Relaxed structures from a DFT study of an adlayer of Cp on N/Ti-terminated TiN(100)

They can include metastable forms and reference structures, such as a clean host or a free molecule. Learned potentials proposed many of the starting structures, and made any amorphous part.

A slab (C10H10N48Ti48), relaxed in rev-vdW-DF2 with the first 48 atoms held:
116
Lattice="10.7848 0 0 -4.148 9.9552 0 0 0 25" pbc="T T F"
N 0.01 0 6
Ti 2.084 0.415 6
N 4.158 0.83 6
Ti 6.232 1.244 6
N 8.306 1.659 6
Ti -0.405 2.074 6
N 1.669 2.489 6
Ti 3.743 2.904 6
N 5.817 3.318 6
Ti 7.891 3.733 6
N -0.82 4.148 6
Ti 1.254 4.563 6
N 3.328 4.978 6
Ti 5.402 5.392 6
N 7.476 5.807 6
Ti -1.234 6.222 6
N 0.84 6.637 6
Ti 2.914 7.052 6
N 4.988 7.466 6
Ti 7.062 7.881 6
N -1.649 8.296 6
Ti 0.425 8.711 6
N 2.499 9.126 6
Ti 4.573 9.54 6
Ti 0.01 0 8.115
N 2.084 0.415 8.115
Ti 4.158 0.83 8.115
N 6.232 1.244 8.115
Ti 8.306 1.659 8.115
N -0.405 2.074 8.115
Ti 1.669 2.489 8.115
N 3.743 2.904 8.115
Ti 5.817 3.318 8.115
N 7.891 3.733 8.115
Ti -0.82 4.148 8.115
N 1.254 4.563 8.115
Ti 3.328 4.978 8.115
N 5.402 5.392 8.115
Ti 7.476 5.807 8.115
N -1.234 6.222 8.115
Ti 0.84 6.637 8.115
N 2.914 7.052 8.115
Ti 4.988 7.466 8.115
N 7.062 7.881 8.115
Ti -1.649 8.296 8.115
N 0.425 8.711 8.115
Ti 2.499 9.126 8.115
N 4.573 9.54 8.115
Ti 2.096 0.406 10.229
Ti 6.222 1.242 10.236
N 8.302 1.657 10.246
Ti -0.405 2.074 10.218
N 1.672 2.49 10.248
Ti 3.749 2.905 10.238
Ti 7.881 3.741 10.229
N -0.82 4.152 10.247
Ti 1.264 4.575 10.23
Ti 5.396 5.397 10.196
Ti -1.237 6.233 10.237
Ti 2.916 7.05 10.241
Ti 7.063 7.874 10.238
Ti 0.427 8.709 10.196
Ti 4.567 9.527 10.23
N -4.138 9.952 10.248
N 4.158 0.831 10.255
N 5.815 3.317 10.255
N 3.327 4.977 10.256
N 7.476 5.809 10.256
N 0.84 6.636 10.255
N 4.988 7.467 10.256
N -1.65 8.295 10.255
N 2.5 9.125 10.254
Ti 8.3 1.656 12.235
Ti 1.674 2.494 12.237
Ti -0.82 4.155 12.236
N 5.409 5.384 12.218
N 0.433 8.709 12.221
Ti -4.14 9.948 12.238
Ti 4.165 0.805 12.302
Ti 5.808 3.336 12.289
Ti 3.348 4.986 12.301
Ti 7.454 5.809 12.292
Ti 0.837 6.655 12.285
N 2.912 7.053 12.348
Ti 4.987 7.444 12.302
Ti -1.623 8.299 12.306
Ti 2.483 9.12 12.283
N 2.068 0.425 12.355
N 6.238 1.256 12.37
N -0.406 2.075 12.38
N 3.734 2.891 12.369
N 7.902 3.726 12.362
N 1.253 4.564 12.4
N -1.244 6.213 12.371
N 7.069 7.894 12.371
N 4.572 9.54 12.399
C 4.191 5.404 14.844
C 5.058 6.537 14.826
C -0.854 8.631 14.806
C -0.146 9.874 14.829
C 5 4.239 14.939
C 6.397 6.06 14.906
C 0.104 7.587 14.922
H -1.933 8.524 14.949
H 3.541 0.901 14.96
C 6.355 4.645 14.978
H 3.107 5.434 14.982
H 7.283 6.681 15.044
H 4.749 7.577 14.968
C 1.39 8.175 15.007
C 1.237 9.583 14.957
H 6.178 0.363 15.088
H 4.634 3.222 15.071
H 7.214 3.991 15.117
H -0.127 6.529 15.053
H 2.324 7.642 15.171

A slab (C15H15N48Ti48), relaxed in rev-vdW-DF2 with the first 48 atoms held:
126
Lattice="10.7848 0 0 -4.148 9.9552 0 0 0 25" pbc="T T F"
N 0.01 0 6
Ti 2.084 0.415 6
N 4.158 0.83 6
Ti 6.232 1.244 6
N 8.306 1.659 6
Ti -0.405 2.074 6
N 1.669 2.489 6
Ti 3.743 2.904 6
N 5.817 3.318 6
Ti 7.891 3.733 6
N -0.82 4.148 6
Ti 1.254 4.563 6
N 3.328 4.978 6
Ti 5.402 5.392 6
N 7.476 5.807 6
Ti -1.234 6.222 6
N 0.84 6.637 6
Ti 2.914 7.052 6
N 4.988 7.466 6
Ti 7.062 7.881 6
N -1.649 8.296 6
Ti 0.425 8.711 6
N 2.499 9.126 6
Ti 4.573 9.54 6
Ti 0.01 0 8.115
N 2.084 0.415 8.115
Ti 4.158 0.83 8.115
N 6.232 1.244 8.115
Ti 8.306 1.659 8.115
N -0.405 2.074 8.115
Ti 1.669 2.489 8.115
N 3.743 2.904 8.115
Ti 5.817 3.318 8.115
N 7.891 3.733 8.115
Ti -0.82 4.148 8.115
N 1.254 4.563 8.115
Ti 3.328 4.978 8.115
N 5.402 5.392 8.115
Ti 7.476 5.807 8.115
N -1.234 6.222 8.115
Ti 0.84 6.637 8.115
N 2.914 7.052 8.115
Ti 4.988 7.466 8.115
N 7.062 7.881 8.115
Ti -1.649 8.296 8.115
N 0.425 8.711 8.115
Ti 2.499 9.126 8.115
N 4.573 9.54 8.115
Ti 2.086 0.416 10.242
Ti 6.235 1.242 10.196
Ti -0.405 2.071 10.242
Ti 3.741 2.905 10.237
Ti 7.893 3.735 10.241
Ti 1.257 4.561 10.196
Ti 5.401 5.39 10.241
Ti -1.236 6.224 10.238
Ti 2.915 7.053 10.241
Ti 7.064 7.88 10.196
Ti 0.424 8.709 10.242
Ti 4.571 9.542 10.237
N 0.011 0.002 10.258
N 4.156 0.828 10.258
N 8.309 1.661 10.257
N 1.669 2.486 10.257
N 5.818 3.321 10.257
N -0.821 4.147 10.257
N 3.331 4.979 10.257
N 7.476 5.804 10.257
N 0.84 6.639 10.258
N 4.986 7.465 10.258
N -1.647 8.297 10.257
N 2.499 9.123 10.257
N 6.226 1.252 12.216
N 1.247 4.568 12.216
N 7.053 7.884 12.216
Ti 4.174 0.828 12.288
Ti 8.288 1.654 12.303
Ti 1.667 2.507 12.303
N 3.747 2.901 12.341
Ti 5.824 3.305 12.286
Ti -0.804 4.147 12.286
Ti 3.31 4.972 12.305
Ti 7.474 5.826 12.303
N -1.231 6.22 12.342
Ti 0.846 6.623 12.288
Ti 5.003 7.465 12.287
Ti -1.668 8.291 12.304
Ti 2.497 9.145 12.304
N 4.576 9.538 12.341
Ti -4.131 9.941 12.288
N 2.094 0.425 12.378
N -0.41 2.061 12.378
N 7.901 3.744 12.376
N 5.395 5.379 12.375
N 2.923 7.063 12.375
N 0.418 8.698 12.377
C 6.652 0.07 14.812
C 7.49 1.229 14.825
C 1.711 3.408 14.82
C 2.518 4.589 14.816
C 7.56 6.722 14.825
C -2.49 7.949 14.815
C 5.304 0.51 14.922
C 6.65 2.369 14.942
C 0.354 3.812 14.935
C 1.649 5.707 14.93
C 6.182 7.043 14.94
C -3.426 9.014 14.922
H 8.575 1.225 14.963
C 5.307 1.924 14.998
H 2.083 2.389 14.961
H 3.602 4.616 14.956
C 0.319 5.227 14.999
H 7.991 5.726 14.963
H -1.409 8.039 14.959
C 6.059 8.452 14.996
H 2.846 8.996 14.955
H 0.973 0.111 15.063
H -0.496 3.144 15.076
H 6.991 3.395 15.08
H 5.373 6.325 15.076
H 1.963 6.742 15.066
H 0.288 9.819 15.061
H 4.434 2.551 15.165
H -0.567 5.836 15.166
H 5.137 9.004 15.162

A slab (C15H15N48Ti48), relaxed in rev-vdW-DF2 with the first 48 atoms held:
126
Lattice="10.7848 0 0 -4.148 9.9552 0 0 0 25" pbc="T T F"
N 0.01 0 6
Ti 2.084 0.415 6
N 4.158 0.83 6
Ti 6.232 1.244 6
N 8.306 1.659 6
Ti -0.405 2.074 6
N 1.669 2.489 6
Ti 3.743 2.904 6
N 5.817 3.318 6
Ti 7.891 3.733 6
N -0.82 4.148 6
Ti 1.254 4.563 6
N 3.328 4.978 6
Ti 5.402 5.392 6
N 7.476 5.807 6
Ti -1.234 6.222 6
N 0.84 6.637 6
Ti 2.914 7.052 6
N 4.988 7.466 6
Ti 7.062 7.881 6
N -1.649 8.296 6
Ti 0.425 8.711 6
N 2.499 9.126 6
Ti 4.573 9.54 6
Ti 0.01 0 8.115
N 2.084 0.415 8.115
Ti 4.158 0.83 8.115
N 6.232 1.244 8.115
Ti 8.306 1.659 8.115
N -0.405 2.074 8.115
Ti 1.669 2.489 8.115
N 3.743 2.904 8.115
Ti 5.817 3.318 8.115
N 7.891 3.733 8.115
Ti -0.82 4.148 8.115
N 1.254 4.563 8.115
Ti 3.328 4.978 8.115
N 5.402 5.392 8.115
Ti 7.476 5.807 8.115
N -1.234 6.222 8.115
Ti 0.84 6.637 8.115
N 2.914 7.052 8.115
Ti 4.988 7.466 8.115
N 7.062 7.881 8.115
Ti -1.649 8.296 8.115
N 0.425 8.711 8.115
Ti 2.499 9.126 8.115
N 4.573 9.54 8.115
Ti 2.086 0.413 10.196
Ti 6.231 1.242 10.242
Ti -0.407 2.075 10.238
Ti 3.745 2.905 10.242
Ti 7.893 3.732 10.196
Ti 1.254 4.561 10.242
Ti 5.4 5.394 10.238
Ti -1.233 6.224 10.242
Ti 2.916 7.05 10.196
Ti 7.061 7.879 10.242
Ti 0.423 8.712 10.238
Ti 4.574 9.542 10.242
N 4.16 0.831 10.257
N 8.305 1.656 10.257
N 1.67 2.491 10.258
N 5.815 3.317 10.258
N -0.817 4.149 10.257
N 3.328 4.975 10.257
N 7.477 5.81 10.258
N 0.837 6.636 10.258
N 4.99 7.468 10.257
N -1.65 8.293 10.257
N 2.499 9.128 10.258
N -4.14 9.954 10.258
N 2.076 0.42 12.216
N 7.883 3.739 12.216
N 2.905 7.057 12.216
Ti 0.025 -0.001 12.289
Ti 4.139 0.825 12.302
Ti 8.303 1.678 12.303
N -0.403 2.073 12.342
Ti 1.676 2.475 12.289
Ti 5.833 3.318 12.289
Ti -0.838 4.143 12.302
Ti 3.326 4.997 12.303
N 5.404 5.391 12.342
Ti 7.483 5.793 12.289
Ti 0.855 6.636 12.289
Ti 4.969 7.462 12.303
Ti -1.652 8.315 12.303
N 0.427 8.71 12.342
Ti 2.505 9.112 12.288
N 6.225 1.231 12.376
N 3.752 2.915 12.377
N 1.247 4.55 12.376
N -1.225 6.233 12.376
N 7.055 7.868 12.376
N 4.582 9.552 12.376
C 3.32 0.447 14.823
C 8.334 2.578 14.822
C 9.127 3.766 14.823
C 3.359 5.895 14.821
C 4.152 7.084 14.821
C -1.62 9.213 14.822
C 2.438 1.555 14.93
C 6.971 2.967 14.928
C 8.245 4.875 14.929
C 1.997 6.283 14.93
C 3.269 8.193 14.93
C -2.983 9.601 14.928
H 4.404 0.485 14.965
C 1.113 1.06 14.993
H 8.714 1.562 14.965
H -0.574 3.804 14.965
C 6.92 4.381 14.992
H 3.741 4.88 14.963
H 5.236 7.123 14.963
C 1.944 7.697 14.994
H -1.239 8.197 14.965
H 6.128 2.29 15.067
H 2.74 2.594 15.07
H 1.154 5.604 15.069
H -2.237 5.914 15.068
H 6.959 8.923 15.067
H 3.57 9.231 15.069
H 0.218 1.656 15.155
H 6.026 4.978 15.154
H 1.05 8.292 15.157

A slab (C15H15N48Ti48), relaxed in rev-vdW-DF2 with the first 48 atoms held:
126
Lattice="10.7848 0 0 -4.148 9.9552 0 0 0 25" pbc="T T F"
N 0.01 0 6
Ti 2.084 0.415 6
N 4.158 0.83 6
Ti 6.232 1.244 6
N 8.306 1.659 6
Ti -0.405 2.074 6
N 1.669 2.489 6
Ti 3.743 2.904 6
N 5.817 3.318 6
Ti 7.891 3.733 6
N -0.82 4.148 6
Ti 1.254 4.563 6
N 3.328 4.978 6
Ti 5.402 5.392 6
N 7.476 5.807 6
Ti -1.234 6.222 6
N 0.84 6.637 6
Ti 2.914 7.052 6
N 4.988 7.466 6
Ti 7.062 7.881 6
N -1.649 8.296 6
Ti 0.425 8.711 6
N 2.499 9.126 6
Ti 4.573 9.54 6
Ti 0.01 0 8.115
N 2.084 0.415 8.115
Ti 4.158 0.83 8.115
N 6.232 1.244 8.115
Ti 8.306 1.659 8.115
N -0.405 2.074 8.115
Ti 1.669 2.489 8.115
N 3.743 2.904 8.115
Ti 5.817 3.318 8.115
N 7.891 3.733 8.115
Ti -0.82 4.148 8.115
N 1.254 4.563 8.115
Ti 3.328 4.978 8.115
N 5.402 5.392 8.115
Ti 7.476 5.807 8.115
N -1.234 6.222 8.115
Ti 0.84 6.637 8.115
N 2.914 7.052 8.115
Ti 4.988 7.466 8.115
N 7.062 7.881 8.115
Ti -1.649 8.296 8.115
N 0.425 8.711 8.115
Ti 2.499 9.126 8.115
N 4.573 9.54 8.115
Ti 2.082 0.414 10.242
Ti 6.234 1.243 10.237
Ti -0.405 2.076 10.242
Ti 3.741 2.905 10.196
Ti 7.89 3.732 10.242
Ti 1.256 4.561 10.238
Ti 5.403 5.394 10.241
Ti -1.237 6.223 10.196
Ti 2.912 7.05 10.241
Ti 7.064 7.88 10.237
Ti 0.425 8.713 10.241
Ti 4.57 9.542 10.196
N 0.012 0.001 10.258
N 4.157 0.827 10.257
N 8.306 1.662 10.257
N 1.666 2.487 10.257
N 5.819 3.32 10.258
N -0.82 4.146 10.258
N 3.329 4.98 10.257
N 7.474 5.806 10.257
N 0.841 6.638 10.257
N 4.987 7.464 10.258
N -1.649 8.299 10.257
N 2.496 9.124 10.257
N 3.751 2.899 12.216
N -1.226 6.219 12.216
N 4.578 9.532 12.216
Ti 10.778 0.001 12.288
Ti 4.151 0.844 12.287
N 6.229 1.246 12.342
Ti 8.309 1.64 12.303
Ti 1.687 2.494 12.304
Ti 5.802 3.319 12.288
Ti -0.827 4.162 12.289
N 1.251 4.564 12.342
Ti 3.331 4.958 12.304
Ti 7.495 5.812 12.304
Ti 0.824 6.638 12.286
Ti 4.981 7.48 12.288
N 7.058 7.883 12.341
Ti -1.647 8.277 12.303
Ti 2.517 9.131 12.303
N 2.074 0.404 12.377
N -0.399 2.086 12.378
N 7.882 3.722 12.377
N 5.41 5.405 12.375
N 2.904 7.039 12.374
N 0.431 8.724 12.376
C 8.321 0.743 14.816
C 2.505 2.869 14.82
C 3.279 4.071 14.819
C -2.478 6.156 14.813
C -1.731 7.376 14.825
C 3.31 9.558 14.826
C 9.659 0.274 14.919
C 3.406 1.775 14.931
C 4.647 3.705 14.931
C -1.553 5.082 14.922
C -0.356 7.04 14.942
C 4.124 8.4 14.94
H 8 1.779 14.96
C 4.723 2.293 14.996
H 1.422 2.815 14.962
H 2.883 5.081 14.96
C -0.248 5.629 14.997
H 7.226 6.074 14.956
H -2.154 8.375 14.964
C 5.477 8.814 14.992
H 2.226 9.584 14.966
H 3.12 0.732 15.072
H -0.244 0.9 15.062
H 8.97 4.032 15.061
H 5.479 4.397 15.068
H 3.761 7.382 15.075
H 0.46 7.75 15.08
H 5.628 1.714 15.162
H 0.666 5.065 15.163
H 6.334 8.165 15.157

A slab (C15H15N48Ti48), relaxed in rev-vdW-DF2 with the first 48 atoms held:
126
Lattice="10.7848 0 0 -4.148 9.9552 0 0 0 25" pbc="T T F"
N 0.01 0 6
Ti 2.084 0.415 6
N 4.158 0.83 6
Ti 6.232 1.244 6
N 8.306 1.659 6
Ti -0.405 2.074 6
N 1.669 2.489 6
Ti 3.743 2.904 6
N 5.817 3.318 6
Ti 7.891 3.733 6
N -0.82 4.148 6
Ti 1.254 4.563 6
N 3.328 4.978 6
Ti 5.402 5.392 6
N 7.476 5.807 6
Ti -1.234 6.222 6
N 0.84 6.637 6
Ti 2.914 7.052 6
N 4.988 7.466 6
Ti 7.062 7.881 6
N -1.649 8.296 6
Ti 0.425 8.711 6
N 2.499 9.126 6
Ti 4.573 9.54 6
Ti 0.01 0 8.115
N 2.084 0.415 8.115
Ti 4.158 0.83 8.115
N 6.232 1.244 8.115
Ti 8.306 1.659 8.115
N -0.405 2.074 8.115
Ti 1.669 2.489 8.115
N 3.743 2.904 8.115
Ti 5.817 3.318 8.115
N 7.891 3.733 8.115
Ti -0.82 4.148 8.115
N 1.254 4.563 8.115
Ti 3.328 4.978 8.115
N 5.402 5.392 8.115
Ti 7.476 5.807 8.115
N -1.234 6.222 8.115
Ti 0.84 6.637 8.115
N 2.914 7.052 8.115
Ti 4.988 7.466 8.115
N 7.062 7.881 8.115
Ti -1.649 8.296 8.115
N 0.425 8.711 8.115
Ti 2.499 9.126 8.115
N 4.573 9.54 8.115
Ti 2.087 0.413 10.196
Ti 6.232 1.242 10.242
Ti -0.407 2.075 10.238
Ti 3.745 2.905 10.241
Ti 7.894 3.732 10.196
Ti 1.254 4.561 10.241
Ti 5.4 5.394 10.238
Ti -1.233 6.224 10.241
Ti 2.916 7.05 10.196
Ti 7.061 7.879 10.242
Ti 0.423 8.713 10.238
Ti 4.575 9.542 10.242
N 4.161 0.831 10.257
N 8.306 1.656 10.257
N 1.67 2.491 10.257
N 5.816 3.317 10.258
N -0.817 4.149 10.257
N 3.328 4.974 10.257
N 7.477 5.81 10.258
N 0.838 6.636 10.257
N 4.99 7.468 10.257
N -1.649 8.293 10.257
N 2.499 9.128 10.258
N -4.14 9.954 10.258
N 2.077 0.421 12.216
N 7.885 3.74 12.216
N 2.905 7.054 12.216
Ti 0.026 -0.001 12.288
Ti 4.14 0.825 12.303
Ti 8.304 1.678 12.304
N -0.402 2.072 12.342
Ti 1.676 2.475 12.286
Ti 5.833 3.317 12.287
Ti -0.838 4.143 12.304
Ti 3.326 4.996 12.303
N 5.406 5.39 12.341
Ti 7.483 5.794 12.288
Ti 0.855 6.636 12.287
Ti 4.969 7.461 12.304
Ti -1.652 8.316 12.304
N 0.428 8.709 12.341
Ti 2.506 9.111 12.288
N 6.226 1.232 12.378
N 3.753 2.914 12.377
N 1.247 4.549 12.375
N -1.225 6.234 12.375
N 7.055 7.868 12.376
N 4.582 9.551 12.378
C 3.335 0.408 14.824
C 8.321 2.576 14.818
C 9.154 3.739 14.82
C 3.421 5.897 14.826
C 4.146 7.129 14.814
C -1.635 9.193 14.813
C 2.479 1.536 14.94
C 6.972 3.01 14.928
C 8.309 4.875 14.934
C 2.041 6.208 14.942
C 3.202 8.187 14.92
C -2.988 9.613 14.924
H 4.419 0.419 14.963
C 1.142 1.072 14.998
H 8.67 1.549 14.961
H -0.547 3.742 14.96
C 6.969 4.426 14.996
H 3.86 4.905 14.964
H 5.226 7.229 14.958
C 1.907 7.616 14.995
H -1.279 8.169 14.955
H 6.107 2.361 15.069
H 2.805 2.567 15.079
H 1.238 5.484 15.078
H -2.139 5.903 15.07
H 6.939 8.955 15.062
H 3.445 9.241 15.061
H 0.261 1.686 15.165
H 6.097 5.053 15.162
H 0.981 8.162 15.161

A slab (C20H20N48Ti48), relaxed in rev-vdW-DF2 with the first 48 atoms held:
136
Lattice="10.7848 0 0 -4.148 9.9552 0 0 0 25" pbc="T T F"
N 0.01 0 6
Ti 2.084 0.415 6
N 4.158 0.83 6
Ti 6.232 1.244 6
N 8.306 1.659 6
Ti -0.405 2.074 6
N 1.669 2.489 6
Ti 3.743 2.904 6
N 5.817 3.318 6
Ti 7.891 3.733 6
N -0.82 4.148 6
Ti 1.254 4.563 6
N 3.328 4.978 6
Ti 5.402 5.392 6
N 7.476 5.807 6
Ti -1.234 6.222 6
N 0.84 6.637 6
Ti 2.914 7.052 6
N 4.988 7.466 6
Ti 7.062 7.881 6
N -1.649 8.296 6
Ti 0.425 8.711 6
N 2.499 9.126 6
Ti 4.573 9.54 6
Ti 0.01 0 8.115
N 2.084 0.415 8.115
Ti 4.158 0.83 8.115
N 6.232 1.244 8.115
Ti 8.306 1.659 8.115
N -0.405 2.074 8.115
Ti 1.669 2.489 8.115
N 3.743 2.904 8.115
Ti 5.817 3.318 8.115
N 7.891 3.733 8.115
Ti -0.82 4.148 8.115
N 1.254 4.563 8.115
Ti 3.328 4.978 8.115
N 5.402 5.392 8.115
Ti 7.476 5.807 8.115
N -1.234 6.222 8.115
Ti 0.84 6.637 8.115
N 2.914 7.052 8.115
Ti 4.988 7.466 8.115
N 7.062 7.881 8.115
Ti -1.649 8.296 8.115
N 0.425 8.711 8.115
Ti 2.499 9.126 8.115
N 4.573 9.54 8.115
Ti 2.075 0.436 10.245
N 4.154 0.83 10.247
Ti 6.226 1.231 10.229
Ti -0.383 2.076 10.25
Ti 3.725 2.894 10.226
N 5.815 3.321 10.248
Ti 7.901 3.745 10.184
Ti 1.257 4.545 10.235
Ti 5.393 5.414 10.245
N 7.472 5.807 10.247
Ti -1.24 6.209 10.229
Ti 2.936 7.054 10.25
Ti 7.043 7.871 10.226
N -1.651 8.299 10.248
Ti 0.434 8.723 10.184
Ti 4.575 9.522 10.235
N 8.313 1.654 10.259
N 1.668 2.491 10.273
N -0.815 4.144 10.259
N 3.327 4.975 10.275
N 0.846 6.632 10.259
N 4.987 7.468 10.273
N 2.504 9.122 10.259
N -4.14 9.952 10.275
N 7.876 3.73 12.203
N 0.41 8.709 12.204
Ti 4.168 0.814 12.312
N 6.242 1.258 12.33
Ti 8.308 1.669 12.273
N 3.778 2.866 12.276
Ti 5.85 3.316 12.259
Ti -0.846 4.153 12.311
N 1.239 4.579 12.348
Ti 7.487 5.791 12.311
N -1.225 6.236 12.33
Ti 0.842 6.646 12.272
N 7.096 7.844 12.276
Ti -1.617 8.294 12.26
Ti 2.473 9.131 12.311
N 4.558 9.556 12.349
N 2.072 0.415 12.361
N -0.403 2.072 12.384
Ti 1.662 2.509 12.386
Ti 3.32 4.965 12.357
N 5.391 5.392 12.362
N 2.915 7.049 12.385
Ti 4.98 7.486 12.388
Ti 6.639 9.943 12.356
H 4.248 3.616 14.537
H -3.218 8.568 14.544
C 4.466 0.265 14.738
H 2.304 1.803 14.74
C 3.213 3.861 14.743
C -1.828 4.407 14.721
C 7.79 5.234 14.739
C 6.533 8.818 14.748
C 1.481 9.387 14.725
C 2.147 2.882 14.79
H -0.802 4.773 14.786
H 5.611 6.767 14.751
C 5.459 7.848 14.792
H 2.509 9.748 14.788
H 4.467 1.34 14.929
C 8.544 3.067 14.885
H 7.785 6.309 14.931
C 1.061 8.049 14.889
C -0.803 9.371 14.949
H 9.195 2.2 14.956
C 7.13 3.047 15.016
C 6.673 4.38 14.952
H 1.708 7.179 14.962
C -0.353 8.037 15.015
H 6.525 2.17 15.238
H 5.666 4.72 15.173
H -0.963 7.163 15.238
H -1.81 9.716 15.164
C 10.243 0.031 15.39
C 2.771 5.021 15.398
C 1.096 3.481 15.531
C 4.408 8.458 15.523
H 0.069 0.915 15.566
H 3.378 5.908 15.575
H 0.171 2.996 15.826
H 3.478 7.982 15.815
C 1.454 4.792 15.866
C 4.773 9.768 15.852
H 8.308 0.527 16.4
H 0.839 5.5 16.419

A slab (C20H20N48Ti48), relaxed in rev-vdW-DF2 with the first 48 atoms held:
136
Lattice="10.7848 0 0 -4.148 9.9552 0 0 0 25" pbc="T T F"
N 0.01 0 6
Ti 2.084 0.415 6
N 4.158 0.83 6
Ti 6.232 1.244 6
N 8.306 1.659 6
Ti -0.405 2.074 6
N 1.669 2.489 6
Ti 3.743 2.904 6
N 5.817 3.318 6
Ti 7.891 3.733 6
N -0.82 4.148 6
Ti 1.254 4.563 6
N 3.328 4.978 6
Ti 5.402 5.392 6
N 7.476 5.807 6
Ti -1.234 6.222 6
N 0.84 6.637 6
Ti 2.914 7.052 6
N 4.988 7.466 6
Ti 7.062 7.881 6
N -1.649 8.296 6
Ti 0.425 8.711 6
N 2.499 9.126 6
Ti 4.573 9.54 6
Ti 0.01 0 8.115
N 2.084 0.415 8.115
Ti 4.158 0.83 8.115
N 6.232 1.244 8.115
Ti 8.306 1.659 8.115
N -0.405 2.074 8.115
Ti 1.669 2.489 8.115
N 3.743 2.904 8.115
Ti 5.817 3.318 8.115
N 7.891 3.733 8.115
Ti -0.82 4.148 8.115
N 1.254 4.563 8.115
Ti 3.328 4.978 8.115
N 5.402 5.392 8.115
Ti 7.476 5.807 8.115
N -1.234 6.222 8.115
Ti 0.84 6.637 8.115
N 2.914 7.052 8.115
Ti 4.988 7.466 8.115
N 7.062 7.881 8.115
Ti -1.649 8.296 8.115
N 0.425 8.711 8.115
Ti 2.499 9.126 8.115
N 4.573 9.54 8.115
Ti 2.075 0.438 10.245
N 4.154 0.832 10.247
Ti 6.226 1.233 10.229
Ti -0.383 2.078 10.249
Ti 3.725 2.895 10.226
N 5.815 3.323 10.248
Ti 7.901 3.747 10.184
Ti 1.257 4.547 10.234
Ti 5.393 5.416 10.245
N 7.472 5.809 10.247
Ti -1.241 6.211 10.229
Ti 2.936 7.056 10.249
Ti 7.043 7.873 10.226
N -1.651 8.301 10.248
Ti 0.434 8.725 10.184
Ti 4.575 9.524 10.235
N 8.313 1.656 10.259
N 1.668 2.493 10.273
N -0.815 4.146 10.259
N 3.327 4.977 10.275
N 0.846 6.634 10.259
N 4.987 7.471 10.273
N 2.504 9.124 10.259
N -4.14 9.954 10.275
N 7.877 3.733 12.205
N 0.41 8.711 12.205
Ti 4.168 0.818 12.313
N 6.242 1.262 12.329
Ti 8.309 1.67 12.271
N 3.778 2.869 12.277
Ti 5.85 3.318 12.259
Ti -0.847 4.156 12.311
N 1.239 4.582 12.346
Ti 7.486 5.795 12.312
N -1.224 6.24 12.329
Ti 0.842 6.648 12.271
N 7.096 7.847 12.276
Ti -1.616 8.296 12.26
Ti 2.472 9.134 12.311
N 4.558 9.559 12.347
N 2.072 0.419 12.361
N -0.403 2.075 12.384
Ti 1.661 2.514 12.384
Ti 3.321 4.969 12.358
N 5.391 5.396 12.362
N 2.915 7.053 12.385
Ti 4.98 7.49 12.386
Ti -4.145 9.947 12.357
H 4.249 3.64 14.535
H -3.216 8.594 14.541
C 4.467 0.289 14.735
H 2.306 1.827 14.739
C 3.214 3.885 14.738
C -1.828 4.433 14.722
C 7.79 5.261 14.735
C 6.534 8.845 14.742
C 1.482 9.411 14.725
C 2.148 2.905 14.79
H -0.801 4.799 14.784
H 5.615 6.793 14.751
C 5.463 7.873 14.792
H 2.51 9.773 14.785
H 4.468 1.365 14.923
C 8.543 3.094 14.893
H 7.787 6.337 14.924
C 1.063 8.074 14.896
H 9.194 2.228 14.965
C 7.129 3.076 15.023
C 6.673 4.409 14.953
H 1.71 7.204 14.97
C -0.351 8.062 15.023
C -0.801 9.396 14.952
H 6.523 2.2 15.248
H 5.666 4.75 15.17
H -0.961 7.188 15.249
H -1.809 9.741 15.165
C 10.243 0.059 15.382
C 2.773 5.046 15.393
C 1.099 3.504 15.532
C 4.411 8.484 15.521
H 0.069 0.944 15.554
H 3.378 5.934 15.568
H 0.174 3.021 15.829
H 3.482 8.007 15.817
C 4.774 9.795 15.846
C 1.457 4.816 15.864
H 8.309 0.556 16.392
H 0.843 5.524 16.419
